Relaxed structures from a DFT study of CH3CC adsorbed on Ru(10-15)

They can include metastable forms and reference structures, such as a clean host or a free molecule. Learned potentials proposed many of the starting structures, and made any amorphous part.

A slab (C3H3Ru80), relaxed in rev-vdW-DF2 with the first 40 atoms held:
86
Lattice="12.5651 0 0 -1.1695 10.7792 0 0 0 22.5" pbc="T T F"
Ru 6.883 0.747 6
Ru 6.591 3.442 6
Ru 6.299 6.136 6
Ru 6.006 8.831 6
Ru 0.308 0.034 6.134
Ru 0.016 2.728 6.134
Ru -0.276 5.423 6.134
Ru -0.569 8.118 6.134
Ru 4.544 1.856 6.804
Ru 4.252 4.551 6.804
Ru 3.96 7.246 6.804
Ru 3.667 9.941 6.804
Ru 10.535 1.143 6.937
Ru 10.242 3.838 6.937
Ru 9.95 6.533 6.937
Ru 9.657 9.227 6.937
Ru 2.498 0.271 7.607
Ru 2.205 2.966 7.607
Ru 1.913 5.661 7.607
Ru 1.621 8.355 7.607
Ru 8.196 2.252 7.741
Ru 7.903 4.947 7.741
Ru 7.611 7.642 7.741
Ru 7.318 10.337 7.741
Ru 0.159 1.381 8.411
Ru -0.134 4.075 8.411
Ru -0.426 6.77 8.411
Ru -0.718 9.465 8.411
Ru 6.149 0.667 8.544
Ru 5.857 3.362 8.544
Ru 5.564 6.057 8.544
Ru 5.272 8.752 8.544
Ru 10.385 2.49 9.214
Ru 10.092 5.185 9.214
Ru 9.8 7.88 9.214
Ru 9.508 10.574 9.214
Ru 3.81 1.777 9.348
Ru 3.518 4.471 9.348
Ru 3.225 7.166 9.348
Ru 2.933 9.861 9.348
Ru 8.358 0.901 10.021
Ru 8.055 3.6 10.01
Ru 7.758 6.295 10.007
Ru 7.47 8.995 10.019
Ru 1.766 0.189 10.122
Ru 1.471 2.886 10.113
Ru 1.183 5.576 10.108
Ru 0.89 8.273 10.119
Ru 5.998 2.016 10.8
Ru 5.706 4.71 10.8
Ru 5.414 7.403 10.798
Ru 5.122 10.104 10.796
Ru 11.977 1.302 10.943
Ru 11.667 3.997 10.94
Ru 11.393 6.694 10.942
Ru 11.097 9.39 10.923
Ru 3.918 0.428 11.647
Ru 3.638 3.127 11.632
Ru 3.343 5.806 11.637
Ru 3.038 8.517 11.643
Ru 9.626 2.426 11.742
Ru 9.331 5.101 11.734
Ru 9.034 7.786 11.797
Ru 8.718 10.502 11.856
Ru 1.61 1.56 12.329
Ru 1.262 4.228 12.328
Ru 1.052 6.896 12.32
Ru 0.706 9.6 12.34
Ru 7.523 0.839 12.477
Ru 7.255 3.514 12.474
Ru 6.945 6.202 12.476
Ru 6.617 8.891 12.482
Ru 11.902 2.67 13.089
Ru 11.611 5.357 13.089
Ru 11.322 8.024 13.099
Ru 11.025 10.768 13.087
Ru 5.304 1.945 13.232
Ru 5.021 4.635 13.235
Ru 4.708 7.322 13.23
Ru 4.416 10.029 13.229
C 9.57 9.01 13.41
C 9.208 10.214 13.968
H 9.532 0.958 15.222
C 8.557 10.656 15.232
H 7.598 10.129 15.379
H 9.209 10.422 16.09

A slab (C3H3Ru80), relaxed in rev-vdW-DF2 with the first 40 atoms held:
86
Lattice="12.5651 0 0 -1.1695 10.7792 0 0 0 22.5" pbc="T T F"
Ru 6.883 0.747 6
Ru 6.591 3.442 6
Ru 6.299 6.136 6
Ru 6.006 8.831 6
Ru 0.308 0.034 6.134
Ru 0.016 2.728 6.134
Ru -0.276 5.423 6.134
Ru -0.569 8.118 6.134
Ru 4.544 1.856 6.804
Ru 4.252 4.551 6.804
Ru 3.96 7.246 6.804
Ru 3.667 9.941 6.804
Ru 10.535 1.143 6.937
Ru 10.242 3.838 6.937
Ru 9.95 6.533 6.937
Ru 9.657 9.227 6.937
Ru 2.498 0.271 7.607
Ru 2.205 2.966 7.607
Ru 1.913 5.661 7.607
Ru 1.621 8.355 7.607
Ru 8.196 2.252 7.741
Ru 7.903 4.947 7.741
Ru 7.611 7.642 7.741
Ru 7.318 10.337 7.741
Ru 0.159 1.381 8.411
Ru -0.134 4.075 8.411
Ru -0.426 6.77 8.411
Ru -0.718 9.465 8.411
Ru 6.149 0.667 8.544
Ru 5.857 3.362 8.544
Ru 5.564 6.057 8.544
Ru 5.272 8.752 8.544
Ru 10.385 2.49 9.214
Ru 10.092 5.185 9.214
Ru 9.8 7.88 9.214
Ru 9.508 10.574 9.214
Ru 3.81 1.777 9.348
Ru 3.518 4.471 9.348
Ru 3.225 7.166 9.348
Ru 2.933 9.861 9.348
Ru 8.334 0.909 10.009
Ru 8.058 3.601 10.009
Ru 7.749 6.289 10.009
Ru 7.444 8.988 9.988
Ru 1.768 0.196 10.12
Ru 1.474 2.886 10.113
Ru 1.185 5.581 10.113
Ru 0.892 8.272 10.122
Ru 5.995 2.024 10.798
Ru 5.703 4.7 10.801
Ru 5.423 7.414 10.803
Ru 5.131 10.091 10.803
Ru 11.976 1.288 10.95
Ru 11.674 3.993 10.943
Ru 11.388 6.7 10.95
Ru 11.1 9.383 10.947
Ru 3.634 3.122 11.644
Ru 3.348 5.816 11.648
Ru 3.053 8.513 11.643
Ru 3.93 0.423 11.651
Ru 9.627 2.4 11.739
Ru 9.333 5.11 11.738
Ru 9.069 7.746 11.716
Ru 8.766 10.548 11.716
Ru 1.602 1.559 12.332
Ru 1.28 4.229 12.324
Ru 1.023 6.9 12.332
Ru 0.702 9.62 12.326
Ru 7.525 0.851 12.475
Ru 7.265 3.516 12.474
Ru 6.946 6.175 12.477
Ru 6.692 8.908 12.609
Ru 11.902 2.658 13.088
Ru 11.611 5.347 13.088
Ru 11.297 8.085 13.129
Ru 11.013 10.693 13.129
Ru 5.31 1.942 13.233
Ru 5.021 4.633 13.237
Ru 4.738 7.333 13.235
C 8.636 9.117 13.191
Ru 4.447 10.025 13.235
C 9.738 9.23 14.081
C 9.568 9.21 15.581
H 9.067 8.276 15.888
H 8.923 10.049 15.896
H 10.525 9.286 16.114
